Relaxed structures from a DFT study of interstitial H near the interface of amorphous SiO2 on amorphous InGaZnO4

They can include metastable forms and reference structures, such as a clean host or a free molecule. Learned potentials proposed many of the starting structures, and made any amorphous part.

A periodic cell (Ga20HIn20O150Si35Zn20, net moment 1 μB), relaxed in r2SCAN:
246
Lattice="11 0 0 0 11 0 0 0 26.3236" pbc="T T T"
O 7.484 9.992 0.03
Si 9.153 10.051 0.111
O 6.638 1.931 0.418
O 9.625 0.491 0.543
O 4.545 3.767 0.516
O 3.768 7.384 0.546
O 1.113 7.571 0.468
Zn 8.762 2.131 0.623
Zn 0.331 5.703 0.624
Ga 6.182 0.18 0.667
O 2.114 2.483 0.702
In 5.213 5.882 0.819
O 2.04 10.417 0.774
O 9.424 5.905 1.058
O 9.688 8.972 1.239
O 6.474 7.584 1.355
Ga 0.478 8.658 1.92
Zn 2.996 3.829 1.953
H 2.963 8.236 2.019
In 8.506 7.36 2.086
In 1.924 0.948 2.166
O 9.027 3.176 2.223
O 1.03 4.706 2.212
O 6.195 10.737 2.45
Zn 5.651 8.863 2.621
O 4.34 5.315 2.679
O 2.444 8.13 2.842
Ga 10.689 3.536 2.871
O 10.693 7.37 3.134
O 6 2.737 3.199
O 0.688 10.103 3.152
O 3.516 10.775 3.156
O 0.445 1.924 3.284
O 3.144 2.457 3.406
Zn 7.854 2.416 3.51
Ga 5.609 4.44 3.753
Zn 3.702 6.829 3.787
O 8.038 8.497 3.804
In 4.99 1.041 3.924
O 7.076 5.582 3.923
Zn 0.741 5.874 3.933
Ga 2.319 9.726 4.02
Zn 7.49 10.321 3.979
O 8.609 0.817 4.343
O 5.127 8.047 4.277
O 10.388 4.435 4.53
In 10.708 0.567 4.692
O 2.386 6.065 4.938
In 9.89 8.179 4.891
Zn 6.806 7.273 5.056
Ga 2.609 2.174 5.158
O 6.077 10.763 5.242
O 1.812 0.515 5.344
O 4.809 4.574 5.43
In 8.455 4.868 5.39
O 7.322 3.11 5.596
O 2.686 8.939 5.617
O 10.635 9.809 5.824
O 4.318 1.859 5.874
O 8.603 6.877 5.943
Zn 4.972 9.245 5.944
O 0.192 6.96 6.092
O 1.913 3.512 6.272
Ga 3.193 4.941 6.285
In 8.024 1.264 6.447
O 10.196 1.813 6.364
Zn 10.925 3.615 6.379
Ga 1.906 7.484 6.484
Ga 5.659 3.46 6.707
O 6.207 7.898 6.965
In 1.997 10.445 7.196
O 9.483 4.713 7.315
O 3.05 6.365 7.425
O 8.198 10.439 7.414
Ga 10.01 6.582 7.518
Ga 4.524 0.917 7.606
O 6.162 1.774 7.616
O 4.234 10.097 7.563
O 6.611 4.868 7.655
Zn 10.062 9.789 7.698
O 4.036 3.869 7.884
Ga 7.521 8.798 7.898
O 2.763 1.232 8.139
O 1.59 8.581 8.119
O 9.221 8.086 8.307
Zn 10.41 1.629 8.403
Ga 2.425 2.994 8.427
Zn 5.671 6.553 8.382
O 8.522 2.187 8.476
O 0.361 10.957 8.488
Ga 7.979 3.999 8.608
O 0.589 3.23 8.746
O 0.382 6.127 8.77
Ga 6.794 1.442 9.431
In 2.297 6.947 9.379
O 4.36 7.607 9.49
O 6.847 9.094 9.598
O 5.019 0.688 9.686
Ga 10.792 4.65 9.658
In 4.755 9.59 9.732
Zn 4.848 4.081 9.827
O 6.634 3.277 9.924
O 8.956 4.886 9.93
Zn 0.946 9.651 9.992
O 3.139 3.012 10.229
O 6.288 6.088 10.419
O 3.493 5.535 10.564
O 2.847 10.104 10.749
O 7.668 0.682 10.86
In 8.365 9.618 10.912
O 10.313 10.326 10.854
In 3.162 1.111 10.979
O 1.388 7.994 11.062
Ga 7.935 5.835 11.213
O 0.547 4.963 11.319
Ga 4.78 6.716 11.312
O 9.777 2.51 11.406
Zn 2.374 4.25 11.517
O 8.966 7.295 11.656
Ga 10.584 0.89 11.828
In 7.746 2.647 11.814
O 1.284 1.591 11.958
O 4.767 8.489 12.032
O 5.71 2.507 12.342
In 0.144 6.908 12.332
Zn 10.572 3.838 12.601
O 7.621 4.635 12.581
In 2.702 8.931 12.725
O 7.59 9.467 12.839
O 3.609 1.107 13.06
O 4.579 5.716 13.066
O 9.93 0.058 13.41
O 2.196 6.865 13.367
Si 5.117 1.532 13.532
O 2.466 4.167 13.451
Ga 5.761 9.192 13.515
O 5.941 0.13 13.631
O 10.248 5.503 13.634
Zn 8.518 7.882 13.552
Zn 7.916 0.202 13.737
O 10.414 8.39 13.689
O 1.371 10.16 13.76
In 5.967 4.217 13.893
Si 3.124 5.625 13.882
In 1.905 2.033 13.984
O 8.223 2.104 14.006
O 10.863 2.691 14.127
Si 10.835 9.886 14.146
O 6.629 7.743 14.389
O 4.083 9.225 14.5
O 5.116 2.526 14.781
Si 9.474 2.557 14.965
Si 9.768 5.465 15.178
O 8.652 6.654 15.384
O 9.101 4.038 15.526
O 6.362 5.292 15.537
O 3.424 5.667 15.472
Si 6.999 6.729 15.614
O 10.353 10.031 15.707
O 2.099 2.033 15.966
O 0.036 5.721 16.128
Si 4.063 9.72 16.063
O 9.741 1.564 16.207
O 5.371 10.655 16.236
O 7.889 10.813 16.448
O 2.743 10.534 16.491
Si 9.499 0.029 16.651
Si 3.592 5.147 17.004
O 6.667 7.41 17.037
Si 2.465 1.017 17.132
O 4.38 3.761 17.052
O 4.253 8.5 17.092
Si 6.497 0.229 17.221
O 6.303 1.825 17.415
O 2.094 4.995 17.624
Si 0.583 5.566 17.629
Si 4.943 2.561 17.947
Si 5.277 7.523 17.869
O 3.778 1.438 18.006
O 4.46 6.139 17.954
O 1.265 0.93 18.211
O 9.908 10.797 18.188
O 0.578 7.062 18.259
O 10.599 4.608 18.495
O 6.44 10.543 18.682
Si 10.914 0.747 19.047
O 10.094 2.126 19.262
O 5.751 8.09 19.32
O 5.3 3.151 19.423
O 2.612 8.136 19.618
Si 1.143 7.452 19.709
Si 10.344 3.631 19.759
Si 5.886 9.622 19.88
O 4.372 9.975 20.355
O 0.259 0.106 20.483
O 3.087 4.128 20.459
O 0.16 8.488 20.466
O 1.268 6.102 20.574
O 0.636 3.581 20.719
Si 4.662 3.91 20.683
O 9.096 4.151 20.675
O 5.269 5.397 20.928
Si 3.339 8.856 20.885
Si 1.733 4.669 21.124
O 6.805 9.824 21.183
Si 0.608 9.789 21.338
O 2.183 9.636 21.703
O 4.039 7.686 21.78
O 4.879 3.041 22.028
Si 4.996 6.434 22.142
Si 8.79 4.014 22.256
O 7.462 3.148 22.502
O 6.457 6.973 22.534
O 1.862 4.853 22.72
O 10.843 9.849 22.741
Si 6.782 10.425 22.71
O 6.099 0.89 22.767
O 8.89 8.104 22.83
Si 6.062 2.476 22.966
O 10.086 3.406 23.008
O 8.57 5.465 22.996
O 8.353 10.667 23.091
Si 7.884 6.926 23.248
O 4.319 5.604 23.396
Si 9.438 9.525 23.427
O 6.069 9.436 23.73
Si 2.867 5.081 23.952
O 5.733 2.885 24.503
Si 10.483 3.401 24.583
O 2.887 3.656 24.738
O 0.646 2.316 24.829
O 2.358 6.297 24.915
O 7.691 6.978 24.871
O 9.681 9.457 25.019
O 2.883 0.891 25.06
O 2.746 9.026 25.095
O 10.825 4.889 25.189
O 9.048 3.127 25.334
Si 2.171 2.336 25.404
In 6.12 8.463 25.517
In 8.637 5.234 25.633
Si 2.496 7.603 25.876
Si 3.079 10.459 25.859
Si 5.873 3.24 26.074
O 6.77 4.606 26.297
O 4.689 10.357 26.275

A periodic cell (Ga20HIn20O150Si35Zn20, charge +1), relaxed in r2SCAN:
246
Lattice="11 0 0 0 11 0 0 0 26.3236" pbc="T T T"
O 7.62 9.968 0.136
Si 9.292 10.039 0.142
O 6.822 1.903 0.341
O 4.734 3.709 0.539
O 1.93 7.194 0.457
O 9.778 0.475 0.577
Zn 8.908 2.126 0.616
Zn 0.482 5.638 0.614
Ga 6.308 0.191 0.674
O 2.183 2.6 0.729
In 5.421 5.756 0.825
O 2.156 10.546 0.753
O 9.586 6.033 0.983
O 6.625 7.428 1.169
H 2.189 7.615 1.335
O 9.835 8.933 1.254
Zn 3.012 3.886 1.998
In 1.876 1.022 2.145
In 8.494 7.344 2.117
O 9.049 3.199 2.221
O 1.033 4.774 2.303
Ga 0.357 8.747 2.303
O 6.205 10.969 2.472
O 4.269 5.4 2.598
O 2.125 8.235 2.804
Ga 10.671 3.617 2.927
Zn 5.079 9.502 3.102
O 5.992 2.901 3.192
O 0.625 10.339 3.213
O 3.525 10.759 3.204
O 10.495 7.396 3.298
O 0.48 2.037 3.361
O 3.149 2.456 3.421
Zn 7.834 2.499 3.508
Zn 3.456 6.941 3.613
Ga 5.558 4.59 3.753
O 7.984 8.563 3.804
In 4.962 1.237 3.928
O 7.067 5.674 3.873
Zn 7.446 10.383 4.006
Zn 0.614 5.941 4.069
Ga 2.228 9.801 4.076
O 4.963 7.992 4.211
O 8.548 0.89 4.397
O 10.287 4.488 4.579
In 10.674 0.663 4.739
O 2.322 6.136 4.936
Zn 6.695 7.373 4.971
O 5.792 10.609 5.037
In 9.713 8.269 5.053
Ga 2.572 2.223 5.191
O 1.82 0.549 5.362
O 4.781 4.661 5.427
In 8.356 4.953 5.458
O 7.276 3.161 5.61
O 2.647 8.974 5.646
O 10.692 9.857 5.839
O 4.318 1.955 5.897
O 8.444 6.947 6.018
Zn 4.792 9.182 6.011
O 0.096 6.997 6.134
O 1.881 3.589 6.247
Ga 3.157 5.021 6.264
O 10.21 1.883 6.412
Zn 10.895 3.705 6.429
In 8.072 1.384 6.518
Ga 1.819 7.535 6.508
Ga 5.602 3.492 6.708
O 6.106 7.934 6.949
O 8.167 10.398 7.149
In 1.944 10.493 7.236
O 9.436 4.779 7.346
O 2.962 6.407 7.434
Ga 4.487 0.954 7.642
O 6.153 1.769 7.624
O 6.587 4.896 7.649
Ga 9.964 6.628 7.606
O 4.162 10.143 7.61
Zn 10.015 9.861 7.708
Ga 7.456 8.841 7.841
O 4.013 3.933 7.886
O 2.715 1.31 8.096
O 1.526 8.624 8.141
O 9.166 8.163 8.316
Ga 2.412 3.064 8.447
Zn 5.649 6.577 8.386
O 0.311 0.008 8.52
Zn 10.412 1.7 8.485
O 8.515 2.232 8.506
Ga 7.935 4.038 8.647
O 0.573 3.31 8.738
O 0.333 6.188 8.833
In 2.274 6.988 9.4
Ga 6.715 1.48 9.471
O 4.339 7.632 9.486
O 6.821 9.216 9.538
O 4.95 0.737 9.694
Ga 10.764 4.691 9.702
Zn 4.816 4.122 9.849
In 4.717 9.618 9.759
O 6.594 3.314 9.932
O 8.928 4.914 9.955
Zn 0.906 9.668 10.029
O 3.113 3.039 10.237
O 6.278 6.134 10.422
O 3.472 5.562 10.57
O 2.811 10.131 10.746
O 7.633 0.707 10.849
In 8.327 9.636 10.921
O 10.277 10.349 10.871
In 3.118 1.138 11.006
O 1.373 8.011 11.087
Ga 7.91 5.857 11.246
O 0.533 4.975 11.349
Ga 4.764 6.737 11.323
O 9.762 2.521 11.413
Zn 2.363 4.275 11.538
O 8.945 7.32 11.663
Ga 10.562 0.902 11.865
In 7.736 2.643 11.852
O 1.256 1.622 11.979
O 4.757 8.52 12.019
O 5.694 2.497 12.339
In 0.134 6.916 12.362
Zn 10.564 3.839 12.628
O 7.588 4.638 12.588
In 2.692 8.938 12.739
O 7.573 9.49 12.851
O 3.587 1.103 13.069
O 4.562 5.73 13.063
O 9.908 0.062 13.436
O 2.183 6.873 13.384
Si 5.096 1.533 13.536
O 2.456 4.175 13.465
Ga 5.749 9.197 13.526
O 10.223 5.507 13.645
Zn 8.509 7.903 13.562
O 5.92 0.135 13.663
O 10.405 8.401 13.699
O 1.362 10.182 13.734
Zn 7.897 0.194 13.831
In 5.939 4.225 13.902
Si 3.114 5.633 13.896
In 1.898 2.044 14.014
O 8.21 2.109 14.028
O 10.848 2.688 14.147
Si 10.837 9.896 14.15
O 6.621 7.727 14.363
O 4.07 9.196 14.5
O 5.077 2.539 14.774
Si 9.461 2.561 14.994
Si 9.756 5.472 15.196
O 8.644 6.664 15.398
O 9.094 4.043 15.549
O 6.362 5.289 15.542
O 3.437 5.657 15.478
Si 6.989 6.73 15.607
O 10.407 10.037 15.719
O 2.083 2.029 15.993
O 0.035 5.726 16.133
Si 4.05 9.676 16.072
O 9.725 1.558 16.229
O 5.401 10.543 16.252
O 7.917 10.756 16.405
O 2.751 10.529 16.476
Si 9.521 0.01 16.654
O 4.399 3.734 17.041
Si 3.603 5.115 17.006
O 6.638 7.43 17.014
Si 2.474 1.001 17.143
O 4.192 8.448 17.098
Si 6.53 0.164 17.202
O 6.325 1.763 17.317
O 2.1 4.952 17.609
Si 0.589 5.525 17.628
Si 4.991 2.514 17.89
Si 5.257 7.503 17.865
O 3.81 1.41 17.988
O 4.469 6.103 17.962
O 1.282 0.898 18.233
O 9.916 10.757 18.188
O 0.593 7 18.304
O 10.604 4.542 18.466
O 6.509 10.529 18.691
Si 10.928 0.688 19.062
O 10.088 2.056 19.292
O 5.446 3.077 19.349
O 5.759 8.078 19.305
O 2.65 8.111 19.607
Si 10.383 3.569 19.738
Si 1.211 7.371 19.737
Si 5.925 9.604 19.876
O 3.208 3.986 20.334
O 4.408 9.973 20.334
O 0.279 0.001 20.475
O 0.729 3.482 20.618
Si 4.789 3.842 20.592
O 1.428 6.004 20.562
O 0.228 8.367 20.55
O 9.193 4.136 20.708
O 5.339 5.36 20.792
Si 3.396 8.832 20.861
Si 1.863 4.527 21.017
O 6.821 9.763 21.207
Si 0.665 9.712 21.357
O 4.134 7.659 21.729
O 2.247 9.591 21.711
O 5.048 3.001 21.95
Si 5.107 6.396 22.01
Si 8.901 3.965 22.286
O 6.581 6.932 22.37
O 7.619 3.03 22.533
O 2.033 4.59 22.617
Si 6.832 10.346 22.738
O 6.156 0.816 22.811
O 10.916 9.808 22.771
Si 6.174 2.414 22.939
O 8.993 8.027 22.87
O 10.235 3.418 23.015
O 8.621 5.397 23.071
O 8.406 10.584 23.111
Si 7.926 6.881 23.218
O 4.478 5.523 23.256
Si 9.513 9.465 23.446
Si 3.004 5.07 23.79
O 6.152 9.341 23.782
O 2.418 6.461 24.431
O 5.806 2.858 24.46
Si 10.667 3.433 24.578
O 0.846 2.358 24.805
O 3.023 3.812 24.827
O 7.634 6.936 24.825
O 9.757 9.415 25.047
O 3.125 1.016 25.127
O 2.894 9.129 25.067
O 0.008 4.935 25.163
Si 2.345 2.439 25.431
O 9.259 3.161 25.373
Si 2.939 7.561 25.479
In 8.779 5.276 25.595
In 6.27 8.457 25.601
O 4.477 7.216 25.919
Si 3.228 10.542 25.881
Si 6.027 3.199 26.021
O 6.94 4.551 26.225
O 4.827 10.319 26.317

A periodic cell (Ga20HIn20O150Si35Zn20, charge +1), relaxed in r2SCAN:
246
Lattice="11 0 0 0 11 0 0 0 26.3236" pbc="T T T"
O 6.831 4.6 0.027
O 7.498 9.979 0.036
Si 9.164 10.065 0.069
O 6.692 1.93 0.401
O 9.639 0.504 0.483
O 4.6 3.765 0.546
Zn 8.822 2.163 0.618
O 1.504 7.586 0.603
Ga 6.236 0.196 0.687
O 2.161 2.525 0.724
Zn 0.367 5.745 0.659
O 2.104 10.496 0.749
In 5.287 5.823 0.888
O 9.448 6.086 0.973
O 6.39 7.601 1.241
O 9.717 8.992 1.204
Ga 0.466 8.724 1.819
H 2.743 7.937 1.946
Zn 3.032 3.846 1.991
In 8.357 7.434 1.982
In 1.995 0.978 2.174
O 9.08 3.226 2.202
O 1.074 4.709 2.202
O 6.182 10.754 2.455
O 4.375 5.332 2.709
Zn 4.962 9.216 2.723
O 3.148 8.247 2.772
Ga 10.742 3.532 2.878
O 10.995 7.403 3.083
O 0.827 10.083 3.062
O 6.059 2.764 3.15
O 3.632 10.784 3.238
O 0.47 1.9 3.263
O 3.175 2.443 3.415
Zn 7.918 2.421 3.484
O 8.189 8.495 3.737
Ga 5.675 4.443 3.768
O 7.124 5.603 3.874
Zn 7.513 10.269 3.881
In 5.087 1.12 3.99
Zn 0.855 5.84 3.954
Zn 3.917 6.837 3.966
Ga 2.348 9.775 4.072
O 8.643 0.791 4.255
O 5.288 8.144 4.373
O 10.449 4.434 4.521
In 10.713 0.572 4.69
In 10.014 8.114 4.798
O 2.495 6.048 4.941
Zn 6.931 7.327 5.036
Ga 2.631 2.15 5.175
O 1.841 0.47 5.306
O 6.24 10.841 5.266
O 4.855 4.55 5.43
In 8.499 4.857 5.364
O 7.354 3.102 5.556
O 2.714 8.903 5.597
O 10.667 9.778 5.74
O 4.331 1.835 5.882
O 8.682 6.869 5.872
Zn 5.151 9.289 6.022
O 0.262 6.908 6.059
O 10.186 1.796 6.34
O 1.93 3.5 6.254
Ga 3.241 4.908 6.318
In 7.992 1.2 6.388
Zn 10.944 3.591 6.41
Ga 1.963 7.456 6.488
Ga 5.712 3.472 6.731
O 6.307 7.898 7.013
In 2.062 10.415 7.201
O 9.506 4.708 7.291
O 3.11 6.35 7.437
O 8.264 10.438 7.446
Ga 10.071 6.558 7.492
O 6.188 1.785 7.603
O 6.651 4.874 7.649
Zn 10.128 9.748 7.629
O 4.28 10.106 7.555
Ga 4.549 0.932 7.663
O 4.054 3.843 7.88
Ga 7.602 8.797 7.959
O 2.771 1.229 8.116
O 1.614 8.555 8.089
O 9.299 8.06 8.278
Zn 10.401 1.582 8.388
Ga 2.431 2.983 8.445
Zn 5.713 6.575 8.409
O 0.396 10.931 8.446
O 8.536 2.182 8.46
Ga 8.01 3.997 8.61
O 0.588 3.207 8.729
O 0.438 6.084 8.739
Ga 6.847 1.452 9.421
In 2.32 6.95 9.385
O 4.375 7.628 9.503
O 6.898 9.097 9.641
O 5.049 0.698 9.669
Ga 10.812 4.637 9.662
Zn 4.868 4.083 9.849
In 4.802 9.597 9.787
O 6.655 3.283 9.917
O 8.977 4.916 9.911
Zn 0.954 9.674 10.002
O 3.151 3.012 10.229
O 6.295 6.093 10.416
O 3.514 5.535 10.564
O 2.864 10.123 10.748
O 10.329 10.383 10.833
O 7.675 0.696 10.875
In 3.165 1.124 11.012
O 1.39 8.01 11.047
In 8.395 9.648 10.972
Ga 7.948 5.847 11.208
O 0.557 4.977 11.319
Ga 4.79 6.725 11.325
O 9.773 2.547 11.402
Zn 2.383 4.258 11.521
O 8.965 7.315 11.66
Ga 10.585 0.933 11.834
In 7.738 2.652 11.833
O 1.286 1.632 11.964
O 4.779 8.511 12.033
O 5.693 2.519 12.338
In 0.145 6.927 12.33
Zn 10.565 3.867 12.608
O 7.615 4.65 12.575
In 2.702 8.946 12.734
O 7.594 9.482 12.882
O 3.6 1.121 13.084
O 4.575 5.736 13.074
O 9.919 0.077 13.395
O 2.193 6.881 13.361
Si 5.111 1.551 13.542
O 2.463 4.182 13.452
Ga 5.755 9.209 13.538
O 5.931 0.146 13.642
O 10.23 5.531 13.631
Zn 8.513 7.882 13.572
O 10.411 8.411 13.675
O 1.363 10.185 13.744
Zn 7.906 0.21 13.795
In 5.968 4.237 13.9
Si 3.117 5.641 13.888
In 1.896 2.061 14.001
O 8.209 2.119 14.005
O 10.848 2.71 14.128
Si 10.828 9.908 14.132
O 6.604 7.75 14.399
O 4.062 9.241 14.501
O 5.118 2.549 14.786
Si 9.458 2.578 14.965
Si 9.747 5.483 15.176
O 8.634 6.675 15.39
O 9.074 4.057 15.516
O 3.402 5.673 15.479
O 6.351 5.303 15.551
Si 6.977 6.744 15.629
O 10.339 10.051 15.691
O 2.074 2.052 15.981
O 0.019 5.718 16.124
Si 4.027 9.727 16.07
O 9.717 1.58 16.204
O 5.348 10.642 16.253
O 7.866 10.818 16.422
O 2.712 10.549 16.499
Si 9.477 0.04 16.634
Si 3.562 5.145 17.011
Si 2.434 1.031 17.147
O 4.362 3.765 17.061
O 6.632 7.423 17.051
O 4.207 8.496 17.086
Si 6.482 0.224 17.221
O 6.283 1.819 17.403
O 2.062 4.977 17.627
Si 0.551 5.551 17.629
Si 4.928 2.556 17.942
Si 5.234 7.529 17.872
O 3.755 1.442 18.014
O 4.42 6.144 17.963
O 1.226 0.959 18.225
O 9.873 10.806 18.172
O 0.546 7.046 18.262
O 10.546 4.608 18.493
O 6.447 10.547 18.693
Si 10.863 0.759 19.042
O 10.023 2.127 19.278
O 5.696 8.108 19.325
O 5.313 3.131 19.419
O 2.57 8.181 19.584
Si 1.136 7.432 19.7
Si 10.284 3.637 19.759
Si 5.841 9.641 19.879
O 4.322 10.024 20.323
O 0.187 0.079 20.465
O 3.058 3.98 20.452
O 1.353 6.073 20.539
O 0.134 8.431 20.486
O 0.587 3.571 20.698
Si 4.645 3.874 20.669
O 9.069 4.187 20.719
O 5.147 5.406 20.872
Si 3.29 8.903 20.85
Si 1.729 4.612 21.085
O 6.714 9.821 21.224
Si 0.552 9.767 21.315
O 3.994 7.735 21.748
O 2.13 9.662 21.687
O 4.937 3.053 22.032
Si 4.929 6.461 22.072
Si 8.782 4.001 22.3
O 6.419 6.962 22.416
O 7.522 3.034 22.531
O 1.851 4.777 22.686
O 10.764 9.822 22.709
Si 6.69 10.377 22.762
O 6.033 0.854 22.882
O 8.843 8.026 22.889
Si 6.079 2.454 22.991
O 10.124 3.478 23.032
O 8.453 5.414 23.121
O 8.261 10.586 23.159
Si 7.759 6.904 23.263
O 4.279 5.663 23.362
Si 9.387 9.469 23.424
O 5.964 9.357 23.761
Si 2.828 5.136 23.9
O 5.761 2.938 24.512
Si 10.526 3.457 24.603
O 2.213 6.41 24.737
O 0.697 2.377 24.849
O 2.898 3.781 24.802
O 7.448 6.967 24.874
O 2.762 9.14 25.028
O 9.693 9.412 25.011
O 2.976 0.994 25.063
O 10.851 4.946 25.226
O 9.088 3.175 25.345
Si 2.22 2.421 25.425
In 8.646 5.285 25.594
In 6.027 8.505 25.591
Si 2.64 7.649 25.681
Si 3.123 10.543 25.827
Si 5.923 3.245 26.086
O 4.18 7.312 26.173
O 4.726 10.352 26.294

A periodic cell (Ga20HIn20O150Si35Zn20, charge -1), relaxed in r2SCAN:
246
Lattice="11 0 0 0 11 0 0 0 26.3236" pbc="T T T"
O 6.508 4.467 0.14
Si 9.315 10.001 0.123
O 7.625 9.931 0.207
O 9.88 0.452 0.364
O 6.999 1.802 0.355
Zn 9.015 2.066 0.497
O 1.462 7.601 0.484
H 3.445 5.102 0.564
Zn 0.347 5.854 0.608
Ga 6.28 0.175 0.719
O 1.908 2.6 0.73
O 4.575 2.693 0.662
In 5.079 5.907 0.863
O 2.242 10.534 0.854
O 9.405 6.037 1.086
O 6.506 7.456 1.134
O 9.929 8.986 1.251
Zn 3.202 3.819 1.754
In 8.45 7.584 1.95
Ga 0.88 8.713 1.954
O 9.172 3.195 2.073
In 1.961 1.076 2.199
O 1.002 4.835 2.193
O 6.041 10.778 2.479
Zn 4.607 9.39 2.736
O 4.454 5.436 2.812
Ga 10.754 3.641 2.856
O 2.741 8.457 2.855
O 0.752 10.274 3.123
O 6.121 2.889 3.225
O 0.012 7.494 3.155
Zn 7.952 2.454 3.3
O 0.538 2.072 3.413
O 3.2 2.582 3.394
O 3.533 10.951 3.394
O 8.146 8.567 3.746
Ga 5.697 4.566 3.846
Zn 3.72 6.996 3.781
Zn 0.877 5.909 3.886
Zn 7.409 10.323 3.862
In 5.054 1.272 3.975
O 7.146 5.696 3.973
O 8.586 0.86 4.195
Ga 2.251 9.855 4.155
O 5.167 8.262 4.313
O 10.396 4.525 4.528
In 10.662 0.634 4.662
In 9.979 8.177 4.816
O 2.45 6.17 4.98
Zn 6.852 7.424 4.971
Ga 2.553 2.239 5.112
O 6.204 10.968 5.281
O 1.75 0.588 5.409
In 8.485 4.956 5.42
O 4.844 4.634 5.5
O 7.313 3.225 5.687
O 2.634 9.036 5.725
O 10.553 9.87 5.77
O 4.247 1.907 5.889
O 8.64 6.984 5.952
Zn 5.07 9.373 5.968
O 0.216 7.036 6.156
In 7.914 1.273 6.332
O 10.103 1.882 6.318
O 1.905 3.574 6.272
Zn 10.909 3.664 6.341
Ga 3.205 4.991 6.298
Ga 1.931 7.529 6.524
Ga 5.7 3.57 6.786
O 6.238 7.973 6.966
In 2.004 10.511 7.252
O 9.493 4.792 7.353
O 3.033 6.388 7.478
Ga 10.015 6.672 7.543
O 8.163 10.55 7.49
Ga 4.51 1.006 7.608
O 6.136 1.857 7.633
Zn 10.037 9.879 7.642
O 4.279 10.178 7.561
O 6.613 4.964 7.755
O 4.031 3.912 7.92
Ga 7.542 8.864 7.903
O 2.769 1.271 8.225
O 1.622 8.649 8.214
Zn 10.365 1.684 8.34
O 9.24 8.18 8.347
Ga 2.418 3.045 8.447
Zn 5.702 6.642 8.411
O 0.332 0.025 8.47
O 8.502 2.237 8.482
Ga 7.998 4.045 8.63
O 0.583 3.272 8.744
O 0.365 6.206 8.832
Ga 6.837 1.467 9.416
In 2.31 6.974 9.419
O 4.378 7.644 9.514
O 6.848 9.093 9.611
O 5.053 0.721 9.714
Ga 10.798 4.692 9.662
In 4.767 9.633 9.716
Zn 4.861 4.115 9.843
O 6.64 3.3 9.954
O 8.967 4.893 9.98
Zn 0.952 9.646 9.969
O 3.146 3.05 10.255
O 6.304 6.121 10.475
O 3.504 5.571 10.602
O 2.861 10.124 10.749
O 7.697 0.692 10.865
In 8.387 9.616 10.889
O 10.34 10.313 10.857
In 3.177 1.133 10.964
O 1.412 8.01 11.116
O 0.561 4.968 11.334
Ga 7.946 5.846 11.253
Ga 4.793 6.741 11.345
O 9.791 2.511 11.426
Zn 2.39 4.272 11.544
O 8.991 7.3 11.68
Ga 10.598 0.888 11.81
In 7.757 2.669 11.805
O 1.295 1.59 11.966
O 4.766 8.497 12.07
O 5.733 2.505 12.376
In 0.158 6.903 12.352
Zn 10.603 3.825 12.612
O 7.628 4.64 12.615
In 2.706 8.94 12.729
O 7.586 9.466 12.816
O 3.621 1.103 13.061
O 4.582 5.714 13.102
O 9.943 0.056 13.399
O 2.2 6.86 13.412
O 2.468 4.158 13.478
Ga 5.769 9.196 13.534
Si 5.122 1.528 13.553
O 10.249 5.491 13.642
Zn 8.53 7.904 13.559
O 5.947 0.126 13.669
Zn 7.926 0.212 13.661
O 10.428 8.391 13.704
O 1.385 10.173 13.78
In 5.968 4.209 13.907
Si 3.126 5.616 13.912
In 1.912 2.006 13.994
O 8.229 2.097 14.005
Si 10.845 9.892 14.145
O 10.874 2.683 14.153
O 6.665 7.766 14.422
O 4.086 9.216 14.52
O 5.104 2.522 14.803
Si 9.474 2.543 14.971
Si 9.772 5.444 15.184
O 8.671 6.641 15.415
O 9.095 4.022 15.533
O 6.366 5.297 15.544
O 3.428 5.634 15.504
Si 7.018 6.725 15.632
O 10.357 10.03 15.703
O 2.09 1.983 15.984
O 0.057 5.671 16.123
Si 4.061 9.684 16.086
O 9.72 1.548 16.219
O 5.368 10.612 16.283
O 2.74 10.489 16.528
O 7.887 10.769 16.477
Si 9.492 0.008 16.651
Si 3.598 5.106 17.029
O 4.397 3.727 17.09
O 6.675 7.387 17.065
O 4.247 8.447 17.094
Si 2.462 0.976 17.157
Si 6.505 0.186 17.253
O 6.309 1.782 17.434
O 2.099 4.939 17.645
Si 0.584 5.504 17.629
Si 5.276 7.486 17.884
O 3.779 1.402 18.023
Si 4.952 2.515 17.974
O 4.46 6.102 17.98
O 9.913 10.751 18.181
O 1.272 0.887 18.251
O 0.565 6.997 18.265
O 10.587 4.546 18.476
O 6.459 10.51 18.723
Si 10.904 0.692 19.059
O 10.084 2.069 19.266
O 5.734 8.058 19.336
O 5.323 3.075 19.456
O 2.585 8.149 19.571
Si 10.323 3.581 19.748
Si 1.157 7.389 19.702
Si 5.878 9.585 19.906
O 4.358 9.961 20.348
O 0.202 0.022 20.49
O 3.091 3.958 20.497
O 1.381 6.035 20.543
O 0.153 8.384 20.486
O 9.066 4.096 20.645
O 0.617 3.545 20.702
Si 4.677 3.829 20.718
O 5.213 5.353 20.893
Si 3.309 8.845 20.853
Si 1.753 4.584 21.123
O 6.772 9.746 21.23
Si 0.573 9.707 21.34
O 3.98 7.655 21.733
O 2.155 9.613 21.683
O 4.96 3.004 22.074
Si 4.96 6.418 22.087
Si 8.762 3.965 22.234
O 6.407 7.008 22.425
O 7.549 2.942 22.485
O 1.875 4.766 22.718
O 10.809 9.732 22.741
O 6.066 0.783 22.814
Si 6.773 10.332 22.762
O 8.38 5.385 22.922
O 8.842 7.982 22.89
Si 6.12 2.376 23.006
O 10.12 3.535 22.988
O 8.346 10.566 23.127
Si 7.767 6.841 23.244
O 4.328 5.6 23.359
Si 9.415 9.401 23.447
O 6.097 9.329 23.8
Si 2.86 5.155 23.931
O 5.848 2.788 24.542
Si 10.502 3.608 24.565
O 2.301 6.498 24.666
O 0.676 2.519 24.777
O 2.933 3.815 24.856
O 7.458 6.828 24.852
O 2.7 9.258 25.018
O 9.676 9.299 25.028
O 2.883 1.04 25.087
O 10.776 5.079 25.196
O 9.063 3.256 25.309
Si 2.163 2.477 25.452
In 6.125 8.497 25.632
Si 2.648 7.747 25.654
In 8.431 5.199 25.848
Si 3.156 10.61 25.85
O 4.215 7.546 26.119
Si 5.9 2.949 26.166
O 4.789 10.419 26.213
